Relaxed structures: amorphous SiO2/HfO2 with an oxide layer of 50% Pr and 50% Sc

Each slab has the added oxide between SiO2 below and HfO2 above. Learned potentials melted, quenched and relaxed it. DFT then relaxed only its middle, for up to 12 steps.

A slab (Hf24O108Pr4Sc4Si24), relaxed in r2SCAN:
164
Lattice="10.5 0 0 0 10.5 0 0 0 29" pbc="T T F"
O 7.487 4.775 5.165
O 4.785 4.361 5.274
O 6.222 2.207 5.437
O 2.153 3.563 5.634
O 9.976 4.324 5.599
O 9.567 6.902 5.63
Si 6.265 3.812 5.723
O 0.274 1.742 5.924
Si 8.825 5.439 5.928
O 1.538 8.068 5.851
O 9.984 9.557 6.019
O 6.051 10.086 5.997
O 8.296 1.01 6.091
Si 0.625 3.317 6.169
Si 3.409 4.463 6.157
O 2.889 5.972 6.179
O 4.306 8.141 6.254
Si 6.728 1.001 6.421
Si 10.488 8.053 6.368
Si 9.77 0.587 6.512
Si 2.859 7.511 6.619
Si 5.507 8.925 7
O 6.395 3.799 7.344
O 8.242 5.737 7.415
O 6.797 7.999 7.439
O 0.604 3.731 7.723
O 3.838 4.085 7.691
O 6.477 1.127 8.049
O 0.049 7.833 8.02
O 9.853 0.628 8.119
Si 7.15 6.618 8.232
O 2.609 7.785 8.203
O 4.895 9.647 8.319
Si 5.287 4.387 8.353
O 5.663 5.964 8.42
Si 1.286 8.43 8.947
O 1.517 10.067 8.9
Si 5.663 0.28 9.201
Si 0.37 0.64 9.347
Si 0.86 3.808 9.291
O 0.883 2.154 9.731
O 7.899 6.609 9.718
O 4.456 1.083 9.848
O 10.171 4.809 9.759
O 5.268 3.789 9.876
O 2.209 4.313 9.911
O 7.787 4.035 10.21
O 6.759 10.14 10.194
Si 8.774 5.287 10.321
O 0.814 8.2 10.508
O 10.176 0.084 10.693
Pr 3.271 2.568 10.861
Si 6.452 3.714 11.097
Si 10.392 9.152 11.533
O 6.57 2.233 11.666
Sc 7.647 0.492 11.784
O 8.939 5.771 11.844
O 8.866 8.741 11.801
O 6.096 4.95 12.094
Pr 6.973 7.457 12.076
O 0.67 9.541 12.925
O 6.391 9.683 12.871
O 4.13 0.648 13.048
O 1.878 1.804 12.952
O 9.053 1.106 13.074
O 3.909 3.306 13.129
Si 9.541 5.757 13.384
O 0.408 6.562 13.454
Si 3.324 1.909 13.728
Si 5.36 10.433 13.83
Hf 0.253 0.993 13.87
O 5.317 6.92 13.903
Sc 5.038 4.784 14.007
O 8.284 6.729 13.964
O 9.473 4.361 14.135
O 6.102 1.063 14.679
O 6.345 3.719 14.908
Pr 1.055 8.095 14.936
O 4.691 9.381 14.901
Si 5.311 7.875 15.222
O 3.324 1.828 15.317
O 0.52 2.341 15.529
O 0.525 10.299 15.464
Si 6.587 2.316 15.582
Si 8.202 7.154 15.56
O 6.875 8.105 15.665
O 3.839 4.799 15.765
O 8.143 2.046 15.956
Sc 9.572 3.797 16.043
O 9.599 7.804 15.963
Sc 2.281 3.527 16.177
O 0.775 5.006 16.342
O 7.914 5.795 16.385
O 4.322 7.354 16.357
O 5.979 2.002 17.089
Hf 0.614 0.816 17.198
Pr 4.154 0.481 17.398
O 2.229 1.972 17.646
Hf 4.218 5.742 17.628
O 2.062 9.758 17.677
Hf 7.812 0.968 17.796
O 9.69 2.209 17.762
O 5.895 4.513 17.94
O 6.317 9.998 17.874
O 9.434 10.178 17.877
O 2.584 4.404 18.028
O 9.42 4.787 18.167
Hf 0.881 5.705 18.257
Hf 7.477 5.788 18.374
O 2.687 6.864 18.469
O 5.661 6.928 18.613
O 0.342 7.528 18.905
O 7.998 7.559 19.126
Hf 2.252 8.655 19.332
O 4.275 1.935 19.358
O 7.641 2.154 19.36
Hf 6.14 8.716 19.403
Hf 2.498 3.002 19.538
Hf 5.804 3.248 19.516
Hf 9.564 3.214 19.529
Hf 9.475 8.918 19.471
O 4.17 9.424 19.641
O 0.726 2.12 19.807
O 4.221 4.5 20.001
O 0.771 4.639 19.955
O 7.62 4.61 20.009
O 0.732 9.817 20.042
O 7.735 9.94 20.024
O 2.463 3.407 21.62
O 5.965 3.404 21.618
O 9.46 3.406 21.617
O 2.467 8.657 21.624
O 5.961 8.655 21.618
O 9.462 8.655 21.621
O 2.463 0.684 21.816
O 5.961 0.683 21.817
O 9.463 0.682 21.814
O 2.464 5.935 21.815
O 5.963 5.932 21.812
O 9.463 5.934 21.815
Hf 0.712 4.822 22.102
Hf 4.213 4.82 22.101
Hf 7.712 4.82 22.101
Hf 0.713 10.072 22.105
Hf 4.212 10.07 22.106
Hf 7.711 10.07 22.103
Hf 2.463 2.158 23.205
Hf 5.962 2.158 23.205
Hf 9.461 2.158 23.202
Hf 2.465 7.406 23.207
Hf 5.963 7.407 23.203
Hf 9.463 7.407 23.206
O 0.712 1.012 23.629
O 4.211 1.011 23.631
O 7.713 1.012 23.627
O 0.71 3.454 23.576
O 4.214 3.453 23.576
O 7.713 3.454 23.579
O 0.714 6.261 23.629
O 4.214 6.259 23.627
O 7.713 6.261 23.627
O 0.712 8.703 23.58
O 4.216 8.702 23.582
O 7.71 8.703 23.577

A slab (Hf24O108Pr4Sc4Si24), relaxed in r2SCAN:
164
Lattice="10.5 0 0 0 10.5 0 0 0 29" pbc="T T F"
O 8.751 1.072 5.225
O 0.899 1.515 5.342
O 9.747 3.645 5.433
O 7.981 8.925 5.503
O 6.188 0.344 5.703
O 9.071 6.394 5.709
O 3.649 1.097 5.757
Si 9.928 2.061 5.813
Si 7.746 10.481 5.942
O 7.373 4.471 6.082
Si 8.949 4.845 6.214
Si 2.13 1.106 6.34
Si 8.864 7.868 6.384
O 10.311 8.581 6.463
Si 5.07 1.144 6.555
O 5.533 2.681 6.721
O 1.906 10.106 6.917
Si 6.373 3.944 7.232
O 9.815 1.931 7.442
O 8.029 0.079 7.548
O 2.064 2.247 7.474
O 5.334 5.141 7.573
Si 0.784 9.171 7.6
O 9.45 4.824 7.771
O 8.181 7.773 7.869
O 4.922 0.519 8.055
O 1.421 7.861 8.286
Si 9.256 0.728 8.381
O 7.304 3.575 8.526
O 10.433 10.126 8.612
O 3.167 4.187 8.722
Si 4.35 5.271 8.841
Si 2.384 2.801 8.937
O 3.718 6.763 8.921
Si 8.488 4.548 9.061
Si 2.352 7.364 9.481
Si 8.021 7.52 9.465
Si 4.766 0.957 9.593
O 7.898 5.927 9.646
O 8.705 1.264 9.792
O 3.368 1.765 9.753
O 1.094 2.978 9.858
O 6.633 8.203 9.932
O 6.062 1.802 10.018
O 9.202 3.822 10.277
O 5.004 4.857 10.288
O 1.408 6.325 10.275
O 9.224 8.078 10.432
O 2.844 8.498 10.527
O 4.81 10.107 10.485
Si 7.424 1.392 10.825
Si 0.004 3.275 11.01
Si 6.102 9.275 11.009
O 7.238 10.355 11.348
Si 4.426 4.567 11.788
Si 1.396 5.868 11.833
O 2.779 4.826 11.864
Si 9.94 8.222 11.883
O 0.802 9.161 11.869
O 0.455 4.511 12.005
Si 2.323 8.626 12.038
O 10.478 2.132 12.133
O 7.551 2.349 12.079
O 4.425 3.045 12.417
O 5.691 8.504 12.374
O 10.498 6.792 12.454
O 2.32 7.104 12.73
O 5.06 5.604 12.824
O 8.964 8.846 13.002
O 3.304 9.446 13.052
Pr 1.96 2.881 13.301
Si 4.821 8.939 13.642
Pr 8.758 2.736 13.934
Sc 4.964 2.102 14.132
Sc 4.035 5.798 14.435
Si 9.326 9.427 14.498
O 5.388 10.218 14.492
O 3.209 1.448 14.589
Sc 0.941 7.108 14.596
O 8.806 0.472 14.665
O 2.095 5.162 14.664
O 4.453 7.796 14.715
O 0.398 9.145 14.754
O 0.376 2.963 15.002
O 4.785 4.031 15.127
O 7.901 4.57 15.197
O 6.671 2.046 15.298
O 10.176 5.991 15.416
O 8.279 8.739 15.565
Sc 7.095 0.033 15.742
Pr 2.866 9.812 15.793
Hf 6.464 3.965 16.221
Hf 0.855 4.449 16.172
O 1.893 7.625 16.29
Pr 8.631 6.863 17.107
O 2.395 3.715 17.376
O 2.96 0.696 17.643
O 6.46 5.639 17.565
O 4.144 8.897 17.588
O 7.309 0.458 17.682
O 10.29 3.144 17.771
O 7.363 3.18 17.828
O 0.2 5.64 17.822
O 10.485 0.647 17.962
O 3.445 6.182 18.081
Hf 1.578 2.012 18.248
Hf 1.575 7.149 18.216
O 7.016 8.264 18.197
Hf 8.75 1.823 18.387
Hf 5.213 7.285 18.389
O 10.174 8.2 18.364
O 5.012 3.522 19.162
Hf 3.348 4.536 19.324
Hf 3.582 9.999 19.297
Hf 6.823 4.428 19.423
O 1.941 8.722 19.391
Hf 0.132 9.781 19.437
Hf 6.761 9.867 19.406
Hf 10.328 4.489 19.494
O 8.618 5.71 19.682
O 5.236 0.639 19.813
O 1.665 3.314 19.771
O 8.689 0.277 19.857
O 1.732 0.661 19.896
O 8.728 3.103 19.903
O 1.58 5.883 19.914
O 5.302 5.91 19.927
O 5.107 8.617 19.874
O 3.435 4.681 21.538
O 6.937 4.683 21.535
O 10.444 4.689 21.54
O 3.437 9.933 21.533
O 6.941 9.932 21.534
O 10.436 9.938 21.535
O 3.438 1.959 21.73
O 6.94 1.959 21.729
O 10.439 1.966 21.726
O 3.438 7.208 21.732
O 6.94 7.209 21.73
O 10.44 7.215 21.729
Hf 1.686 0.848 22.015
Hf 5.188 0.846 22.017
Hf 8.69 0.847 22.019
Hf 1.688 6.096 22.024
Hf 5.188 6.095 22.021
Hf 8.691 6.098 22.02
Hf 3.438 3.431 23.121
Hf 6.939 3.43 23.119
Hf 10.44 3.432 23.121
Hf 3.44 8.682 23.118
Hf 6.941 8.682 23.119
Hf 10.44 8.684 23.119
O 1.687 2.282 23.545
O 5.189 2.282 23.543
O 8.691 2.283 23.547
O 1.689 4.725 23.5
O 5.187 4.723 23.493
O 8.686 4.724 23.491
O 1.689 7.536 23.548
O 5.189 7.533 23.544
O 8.691 7.533 23.546
O 1.687 9.976 23.488
O 5.188 9.974 23.49
O 8.687 9.975 23.494

A slab (Hf24O108Pr4Sc4Si24), relaxed in r2SCAN:
164
Lattice="10.5 0 0 0 10.5 0 0 0 30" pbc="T T F"
O 8.5 3.417 5.276
O 6.526 1.433 5.794
Si 7.221 2.867 6.196
O 3.839 0.305 6.364
O 5.876 3.805 6.409
Si 9.366 3.855 6.666
Si 5.399 0.698 6.761
O 9.153 5.465 6.818
O 0.466 3.497 6.886
O 6.089 9.77 7.028
O 1.533 9.385 7.215
Si 2.679 0.043 7.512
O 8.234 2.994 7.548
O 3.312 3.668 7.509
O 7.688 7.738 7.606
O 1.906 1.447 7.744
Si 4.943 3.433 7.719
Si 1.785 3.06 7.811
Si 8.811 6.591 7.939
O 5.182 1.82 7.951
O 10.291 7.312 8.131
Si 6.584 8.789 8.196
Si 1.046 8.331 8.394
O 2.461 7.602 8.837
O 5.242 8.067 8.818
O 5.672 4.279 8.899
O 3.459 9.999 8.858
O 8.081 5.749 9.136
O 7.314 9.8 9.245
O 1.367 3.552 9.307
Si 3.756 8.474 9.39
O 0.505 9.265 9.608
Si 6.878 4.878 9.841
O 8.201 1.316 10.373
O 3.321 5.032 10.698
Si 7.746 10.302 10.701
O 7.717 3.863 10.806
Si 1.988 4.062 10.762
O 5.969 5.693 10.925
O 10.316 7.296 11.015
O 3.561 8.488 10.98
Si 10.466 8.902 11.06
O 9.032 9.564 11.372
Si 8.182 2.449 11.491
O 0.785 4.862 11.489
Si 4.593 5.296 11.722
O 6.514 10.276 11.746
O 2.443 2.806 11.761
O 1.175 9.395 12.062
Si 0.459 6.321 12.155
Si 2.526 8.465 12.247
O 9.519 2.659 12.314
O 4.742 3.896 12.533
O 1.9 6.983 12.487
O 7.041 2.149 12.643
O 4.549 1.318 12.712
O 4.482 6.452 12.807
Si 6.092 0.823 12.946
Si 3.706 2.691 12.887
O 9.88 6.278 13.309
Pr 8.334 4.683 13.513
O 3.488 8.763 13.499
Pr 0.686 2.061 13.931
Si 4.187 7.401 14.085
O 2.956 2.769 14.31
O 6.375 0.241 14.395
O 10.058 3.934 14.729
O 1.703 0.165 14.799
O 5.615 7.817 14.77
O 6.925 5.529 14.978
O 3.274 6.74 15.202
Si 6.393 6.745 15.847
Sc 6.354 9.663 16.072
Si 1.273 9.98 16.166
O 7.494 7.858 16.344
O 10.113 10.13 16.328
O 0.338 2.03 16.414
O 1.504 8.367 16.445
O 8.488 2.45 16.732
Hf 10.089 3.983 16.707
Pr 3.186 2.154 16.786
O 5.242 6.299 16.939
O 5.198 0.741 17.029
Pr 9.781 7.521 17.033
Si 9.478 1.056 17.052
O 1.092 5.225 17.117
Hf 3.34 7.419 17.086
O 4.691 8.868 17.072
O 7.903 0.219 17.244
O 8.72 5.331 17.212
O 5.107 3.428 17.276
O 2.02 0.189 17.426
Hf 6.604 2.13 17.532
Sc 5.166 5.084 18.614
O 9.887 1.046 18.678
O 3.214 6.107 18.666
O 2.696 3.419 18.786
O 10.169 3.735 18.935
Hf 4.841 9.933 18.89
O 7.039 3.577 18.955
O 6.802 6.17 19.023
O 3.061 8.7 18.96
O 10.098 8.954 18.986
O 10.192 6.348 19.056
O 6.667 8.956 19.054
Hf 1.428 5.048 19.175
O 6.313 1.072 19.329
Hf 8.482 5.144 19.33
Sc 1.464 10.197 19.36
Sc 8.299 10.225 19.424
O 3.545 0.857 19.5
Hf 10.126 2.37 20.491
Hf 3.003 2.466 20.534
Hf 6.65 7.571 20.55
O 1.269 1.253 20.619
O 4.915 6.423 20.629
Hf 3.245 7.51 20.609
Hf 10.198 7.705 20.61
Hf 6.806 2.507 20.661
O 1.516 6.462 20.687
O 8.448 1.263 20.796
O 8.456 6.52 20.85
O 4.889 3.356 20.883
O 4.86 9.047 20.932
O 1.363 3.792 20.988
O 8.453 3.812 21.031
O 1.394 9.001 21.041
O 8.425 9.008 21.053
O 3.153 2.607 22.69
O 6.649 2.611 22.692
O 10.155 2.615 22.688
O 3.154 7.859 22.681
O 6.654 7.862 22.685
O 10.154 7.864 22.689
O 3.154 5.133 22.877
O 6.655 5.137 22.88
O 10.153 5.141 22.886
O 3.155 10.386 22.883
O 6.656 10.39 22.878
O 10.155 10.391 22.875
Hf 1.401 4.022 23.172
Hf 4.904 4.018 23.171
Hf 8.405 4.025 23.173
Hf 1.404 9.273 23.167
Hf 4.906 9.272 23.167
Hf 8.405 9.274 23.168
Hf 3.155 1.356 24.274
Hf 6.655 1.356 24.273
Hf 10.156 1.358 24.27
Hf 3.155 6.606 24.265
Hf 6.655 6.609 24.268
Hf 10.155 6.612 24.274
O 1.401 2.65 24.646
O 8.406 2.65 24.643
O 4.9 2.651 24.65
O 1.407 7.901 24.64
O 4.903 7.901 24.639
O 8.404 7.903 24.641
O 1.403 0.208 24.696
O 4.907 0.209 24.695
O 8.405 0.208 24.696
O 1.406 5.46 24.697
O 4.904 5.46 24.691
O 8.402 5.461 24.702

A slab (Hf24O108Pr4Sc4Si24), relaxed in r2SCAN:
164
Lattice="10.5 0 0 0 10.5 0 0 0 29" pbc="T T F"
O 1.021 2.878 5.447
O 8.848 3.365 5.426
O 9.662 0.844 5.577
O 3.728 3.622 5.612
O 1.872 5.429 5.633
O 8.934 8.699 5.574
O 8.555 5.945 5.656
O 5.6 1.878 5.915
O 6.349 4.383 5.908
Si 10.038 2.383 5.966
Si 2.183 3.877 6.042
Si 7.954 4.515 6.173
O 3.03 7.819 6.261
Si 8.817 10.15 6.309
Si 5.149 3.364 6.36
Si 9.135 7.288 6.375
O 4.617 9.996 6.429
O 7.244 10.468 6.425
Si 1.817 6.752 6.588
O 0.26 7.228 6.553
Si 5.798 0.552 6.805
Si 4.233 8.568 7.095
O 5.679 7.827 7.29
O 10.024 2.492 7.594
O 2.139 3.711 7.663
O 8.223 7.359 7.734
O 8.171 4.303 7.788
O 9.385 9.998 7.81
O 4.959 3.397 7.988
O 2.187 6.271 8.1
O 5.723 0.973 8.387
Si 9.48 3.697 8.536
Si 6.803 7.678 8.459
O 0.044 4.913 8.639
O 3.749 8.803 8.609
O 1.15 9.013 8.607
Si 1.66 4.864 8.695
Si 10.202 9.527 9.091
Si 5.328 2.304 9.261
O 6.903 9.046 9.288
O 6.508 6.426 9.446
Si 2.519 9.375 9.436
O 2.536 0.466 9.583
O 9.289 2.999 9.934
O 10.236 0.401 9.99
O 3.946 2.453 10.099
O 2.116 4.711 10.216
O 9.353 8.588 10.178
O 6.516 2.203 10.498
Si 7.794 8.986 10.632
Si 2.684 1.631 10.699
Si 10.107 1.835 10.707
O 1.167 2.272 10.924
O 2.541 8.701 10.874
Si 6.168 6.585 11.026
O 4.613 6.996 11.06
O 7.598 10.363 11.374
O 7.271 7.734 11.524
Si 7.37 1.46 11.737
Si 1.79 4.93 11.815
Si 3.335 7.641 11.812
O 6.429 5.253 11.883
O 9.034 1.816 11.966
O 3.108 1.093 12.139
O 2.112 6.568 12.051
O 0.237 4.865 12.281
O 2.786 4.083 12.71
Pr 10.174 7.151 12.817
O 3.879 8.353 13.118
O 6.782 1.37 13.229
O 1.437 9.898 13.398
Si 2.425 0.684 13.539
Si 6.622 5.137 13.513
O 7.609 3.938 13.876
O 6.903 6.625 14.066
O 8.899 8.765 14.123
O 1.656 1.82 14.43
Pr 9.869 3.318 14.414
O 5.231 4.827 14.369
Sc 7.689 10.407 14.415
O 3.623 0.209 14.563
Sc 3.063 4.422 14.646
O 1.004 7.731 14.61
O 9.498 6.042 14.672
Hf 2.81 8.611 14.799
O 9.367 0.875 14.989
O 3.27 6.488 14.999
Sc 0.057 9.743 15.056
O 1.184 4.427 15.388
O 6.523 8.524 15.539
Pr 6.184 2.87 15.639
Hf 5.256 6.681 15.61
O 3.809 2.965 15.814
Hf 8.29 7.283 15.763
Sc 0.666 6.198 15.996
O 6.981 0.661 16.125
O 1.778 9.927 16.112
Hf 2.75 1.284 16.258
O 4.141 8.461 16.396
O 8.517 3.33 16.543
O 6.953 5.844 16.5
O 9.846 8.563 16.601
Hf 5.909 9.665 17.119
O 4.484 0.776 17.239
O 4.381 5.914 17.317
O 9.46 6.112 17.266
O 1.467 6.944 17.706
O 7.653 8.628 17.859
Pr 8.675 1.353 17.98
O 1.573 1.507 17.952
Hf 8.187 4.72 18.007
O 6.129 3.378 18.065
Hf 3.279 7.737 18.229
Hf 10.372 8.135 18.483
O 5.228 8.472 18.637
O 6.676 0.441 18.801
O 1.761 9.05 18.892
Hf 4.97 4.923 18.976
Hf 5.041 1.53 19.075
O 6.73 5.925 19.131
O 8.847 3.306 19.301
O 9.986 10.206 19.251
Hf 1.506 0.428 19.524
Hf 6.977 7.863 19.501
O 3.644 0.135 19.647
O 4.014 3.224 19.615
O 9.029 7.102 19.622
O 3.802 6.508 19.674
O 0.093 1.461 21.225
O 5.346 1.464 21.245
O 0.093 4.956 21.229
O 5.344 4.962 21.244
O 0.094 8.461 21.227
O 5.346 8.458 21.243
O 2.818 1.46 21.432
O 8.065 1.457 21.428
O 2.819 4.956 21.434
O 8.064 4.958 21.422
O 2.82 8.461 21.433
O 8.065 8.457 21.419
Hf 3.936 3.208 21.73
Hf 9.182 3.208 21.707
Hf 3.937 6.709 21.727
Hf 9.184 6.707 21.707
Hf 3.934 10.211 21.726
Hf 9.182 10.207 21.706
Hf 1.341 1.457 22.815
Hf 6.601 1.456 22.826
Hf 1.345 4.955 22.817
Hf 6.601 4.957 22.823
Hf 1.345 8.459 22.814
Hf 6.603 8.455 22.822
O 0.051 3.207 23.182
O 5.306 3.212 23.203
O 7.749 3.209 23.24
O 0.052 6.709 23.181
O 2.491 6.708 23.244
O 5.305 6.709 23.203
O 7.75 6.708 23.238
O 0.049 10.213 23.18
O 2.49 10.208 23.247
O 5.305 10.211 23.198
O 7.749 10.202 23.24
O 2.493 3.205 23.251

A slab (Hf24O108Pr4Sc4Si24), relaxed in r2SCAN:
164
Lattice="10.5 0 0 0 10.5 0 0 0 29" pbc="T T F"
O 0.058 4.29 5.076
O 0.013 8.662 5.068
O 8.322 10.027 5.147
O 9.067 2.102 5.185
O 1.52 6.485 5.319
O 8.272 7.332 5.342
O 2.605 4.09 5.441
O 2.578 8.879 5.408
O 6.614 1.457 5.466
O 8.034 4.657 5.539
Si 9.26 3.594 5.745
Si 9.034 8.709 5.718
Si 8.101 0.973 5.821
Si 1.323 4.971 5.816
Si 1.286 8.006 5.797
O 4.821 10.1 5.832
O 4.25 2.17 5.925
O 4.728 7.453 5.963
Si 5.319 1.043 6.322
O 4.949 4.838 6.264
Si 8.076 6.075 6.346
Si 3.943 8.838 6.258
Si 3.852 3.66 6.354
Si 5.199 6.271 6.968
O 6.773 6.34 7.229
O 9.126 8.83 7.342
O 8.233 0.871 7.444
O 9.481 3.463 7.362
O 1.112 4.947 7.444
O 9.29 6.03 7.427
O 1.049 8.034 7.409
O 3.565 8.89 7.837
O 5.707 0.946 7.912
O 3.523 3.583 7.914
Si 10.117 4.784 8.066
Si 10.39 8.672 8.345
O 4.507 6.543 8.416
Si 7.152 0.854 8.663
O 1.491 1.993 8.691
O 0.328 10.132 8.882
Si 3.699 7.759 9.04
Si 2.854 2.81 9.171
O 7.041 9.892 9.358
O 0.119 5.173 9.608
O 9.763 7.849 9.591
Si 0.61 1.029 9.691
O 2.378 6.968 9.722
O 7.249 1.996 9.767
O 9.761 1.893 9.99
O 3.779 1.895 10.088
O 2.462 4.141 10.072
O 4.722 8.471 10.093
Si 1.645 5.518 10.168
Si 6.149 9.189 10.506
Si 8.451 2.406 10.781
O 8.359 4.064 10.799
Si 8.953 7.941 10.98
O 1.32 0.719 11.079
O 7.314 8.148 11.078
O 9.165 6.491 11.663
O 5.691 10.123 11.73
O 9.636 9.139 11.829
Pr 3.393 0.698 11.947
O 1.727 5.58 11.865
Si 8.343 5.142 11.979
O 4.324 4.792 12.089
O 8.302 1.872 12.267
O 6.83 5.714 12.406
O 1.871 9.204 12.644
Si 2.812 4.533 12.668
Si 5.271 5.815 12.908
O 4.68 7.306 12.98
Si 0.274 9.376 12.98
O 2.647 2.972 13.072
O 8.82 4.564 13.409
Sc 2.056 7.362 13.512
Pr 6.179 9.057 13.752
O 0.15 7.97 13.915
O 10.264 0.031 13.993
O 2.764 5.431 14.061
O 4.395 10.197 14.247
Pr 8.938 2.205 14.396
O 5.494 5.306 14.48
Sc 7.594 5.545 14.683
Sc 2.198 2.532 15.12
O 0.404 2.873 15.147
O 7.684 7.469 15.403
O 2.596 7.658 15.418
O 7.714 0.176 15.507
Hf 3.884 5.986 15.744
Pr 9.46 9.049 15.695
O 5.083 7.734 15.824
O 7.911 4.137 15.919
Sc 3.742 9.392 15.902
O 2.476 0.646 16.029
O 2.975 4.015 16.324
O 6.353 2.371 17.316
O 5.451 5.611 17.277
Hf 6.511 7.64 17.3
O 5.47 9.771 17.265
Hf 7.029 0.567 17.421
O 0.406 9.272 17.549
Hf 6.964 4.195 17.677
O 0.439 5.968 17.732
O 2.999 6.196 17.651
Hf 1.883 0.493 17.907
O 1.047 2.374 17.881
O 8.024 8.985 17.895
Hf 1.802 4.344 17.954
O 2.986 9.127 17.969
O 8.983 0.859 18.107
O 7.903 6.258 18.079
Hf 1.614 7.641 18.256
O 3.447 0.951 18.943
O 8.564 3.881 18.895
O 5.267 7.721 18.982
Hf 9.877 2.339 19.19
Hf 9.501 5.818 19.234
Hf 4.394 5.861 19.209
Hf 9.472 9.541 19.215
Hf 4.637 9.803 19.284
O 6.354 0.403 19.489
O 0.378 4.163 19.481
O 6.008 4.507 19.546
O 2.93 4.405 19.611
O 10.407 7.761 19.568
O 0.569 0.31 19.655
O 2.494 7.145 19.989
O 8.478 1.776 20.694
O 3.346 9.886 20.935
O 0.441 2.3 21.007
O 8.348 6.656 21.097
O 0.096 5.68 21.152
O 4.931 5.87 21.214
O 8.52 9.487 21.153
O 5.835 9.244 21.295
Hf 1.724 0.694 21.495
Hf 1.438 4.039 21.459
Hf 6.422 4.352 21.48
Hf 6.864 0.59 21.562
O 5.728 2.43 21.635
Hf 1.33 7.301 21.716
O 0.872 9.27 21.831
O 2.751 2.59 21.986
Hf 7.002 7.773 22.242
Hf 9.422 2.275 22.405
O 8.056 3.77 22.527
O 2.366 5.496 22.465
Hf 9.211 5.583 22.622
Hf 4.21 9.41 22.698
O 6.932 5.846 22.929
O 2.914 7.823 22.924
Hf 9.595 9.554 22.864
O 0.243 0.826 23.015
O 0.018 3.963 23.048
Hf 4.22 6.083 23.029
O 8.244 0.732 23.07
Hf 4.337 2.18 23.068
O 10.294 7.243 23.108
O 3.015 0.472 23.228
O 5.528 0.491 23.188
O 4.668 4.13 23.543
O 5.299 7.796 23.461
O 8.061 8.531 23.635

A slab (Hf24O108Pr4Sc4Si24), relaxed in r2SCAN:
164
Lattice="10.5 0 0 0 10.5 0 0 0 29" pbc="T T F"
O 4.976 3.59 5.316
O 7.311 4.863 5.368
O 5.118 6.359 5.377
O 6.064 8.851 5.429
O 5.819 0.955 5.518
O 8.28 0.032 5.649
O 8.697 2.614 5.622
O 0.345 1.408 5.695
O 3.318 1.573 5.795
Si 5.746 4.946 5.833
O 3.46 8.271 6.032
Si 4.845 2.131 6.068
O 9.864 5.05 6.126
Si 5.002 7.804 6.106
Si 6.719 10.214 6.053
Si 9.296 1.217 6.199
Si 8.514 4.124 6.18
Si 1.825 1.175 6.373
O 1.703 10.051 6.378
O 1.164 7.209 6.584
Si 2.095 8.552 6.858
Si 0.31 5.913 7.158
O 5.679 4.941 7.465
O 5.481 2.404 7.579
O 1.847 2.175 7.661
O 7.958 3.794 7.677
O 5.318 7.782 7.706
O 6.62 9.999 7.691
O 9.252 0.925 7.828
O 1.253 4.799 7.89
Si 6.4 3.652 8.149
O 9.771 6.56 8.183
O 2.117 8.838 8.457
Si 1.799 3.466 8.639
Si 5.643 9.071 8.64
O 8.858 8.914 8.857
O 4.357 10.012 8.958
Si 9.243 10.499 9.141
Si 9.35 7.465 9.44
O 3.137 3.574 9.509
O 0.512 3.127 9.608
Si 3.065 9.208 9.717
O 6.397 3.512 9.756
O 0.121 0.498 9.985
O 6.253 8.542 10.046
O 8.07 0.54 10.133
O 8.069 6.684 10.072
O 3.387 7.645 10.183
O 5.41 6.082 10.537
O 0.025 7.799 10.508
Si 0.471 1.942 10.69
Si 6.681 7.127 10.761
O 2.503 10.049 10.93
Si 3.103 3.55 11.138
Si 3.956 6.515 11.153
Si 6.158 3.377 11.338
O 2.996 5.168 11.506
Si 8.209 1.155 11.597
O 1.855 2.474 11.581
O 9.598 2.125 11.652
O 4.563 3.089 11.688
O 6.878 2.003 11.927
O 10.249 5.846 12.108
Si 0.149 7.374 12.097
O 6.886 4.476 12.235
O 6.827 7.325 12.355
O 4.172 7.138 12.625
O 8.214 0.062 12.777
O 4.848 10.231 12.821
O 1.548 7.705 12.867
O 9.546 8.305 12.886
Pr 2.547 10.056 13.226
Pr 9.653 4.108 13.268
Sc 5.535 8.515 13.373
Si 9.398 9.737 13.592
O 0.206 0.174 13.687
Sc 6.372 5.512 13.872
Sc 2.73 6.345 14
Pr 5.691 1.226 14.347
O 1.073 4.734 14.382
O 4.373 5.186 14.517
O 8.259 5.374 14.727
O 3.466 1.312 14.809
O 6.099 7.264 14.948
O 3.72 8.261 14.962
O 9.101 2.447 15.126
O 6.335 3.485 15.06
O 8.902 9.56 15.117
O 5.898 9.688 15.334
Sc 10.097 0.715 15.858
O 1.922 6.63 15.851
Si 5.247 8.356 16.034
O 1.613 10.358 16.074
Pr 8.412 7.383 16.169
O 2.789 3.703 16.325
Hf 8.083 3.775 16.272
Hf 4.777 4.29 16.26
Hf 1.164 4.834 16.357
Hf 2.709 1.652 16.629
Hf 2.123 8.485 16.643
O 6.587 5.014 17.033
O 9.697 5.081 16.979
O 0.701 2.31 17.072
O 4.79 2.406 17.133
O 0.075 8.232 17.117
O 6.319 7.793 17.247
O 4.141 8.832 17.244
O 9.531 0.22 17.708
O 4.239 5.727 17.715
O 8.3 2.761 17.949
O 1.473 5.695 18.342
O 3.218 0.787 18.392
Hf 6.201 6.251 18.598
O 8.165 6.547 18.615
Hf 9.987 2.105 18.736
O 2.077 8.915 18.68
Hf 0.063 9.295 18.876
Hf 9.959 5.738 19.043
Hf 4.522 2.276 19.158
O 2.849 3.405 19.153
Hf 4.022 9.458 19.181
Hf 3.19 5.261 19.337
O 5.323 4.217 19.613
O 5.333 0.447 19.684
O 0.39 0.585 19.741
O 10.428 3.902 19.659
O 5.037 7.58 19.661
O 0.025 7.498 19.76
O 4.054 2.259 21.315
O 9.305 2.255 21.314
O 4.056 5.752 21.31
O 9.304 5.757 21.31
O 4.054 9.268 21.307
O 9.302 9.267 21.306
O 1.329 2.257 21.513
O 6.58 2.254 21.504
O 6.578 5.75 21.511
O 1.327 5.754 21.507
O 1.327 9.258 21.503
O 6.576 9.253 21.507
Hf 0.211 0.507 21.798
Hf 5.461 0.504 21.796
Hf 0.213 4.003 21.802
Hf 5.461 4 21.801
Hf 0.214 7.507 21.794
Hf 5.467 7.502 21.797
Hf 2.798 2.255 22.901
Hf 8.044 2.251 22.896
Hf 2.799 5.754 22.892
Hf 8.049 5.751 22.895
Hf 2.798 9.259 22.891
Hf 8.049 9.256 22.892
O 1.645 0.504 23.325
O 4.087 0.507 23.269
O 6.894 0.504 23.322
O 9.336 0.503 23.271
O 1.648 4.008 23.328
O 4.089 4.006 23.273
O 6.897 3.999 23.326
O 9.337 4.006 23.27
O 1.652 7.507 23.316
O 4.091 7.508 23.263
O 6.902 7.502 23.322
O 9.341 7.508 23.263
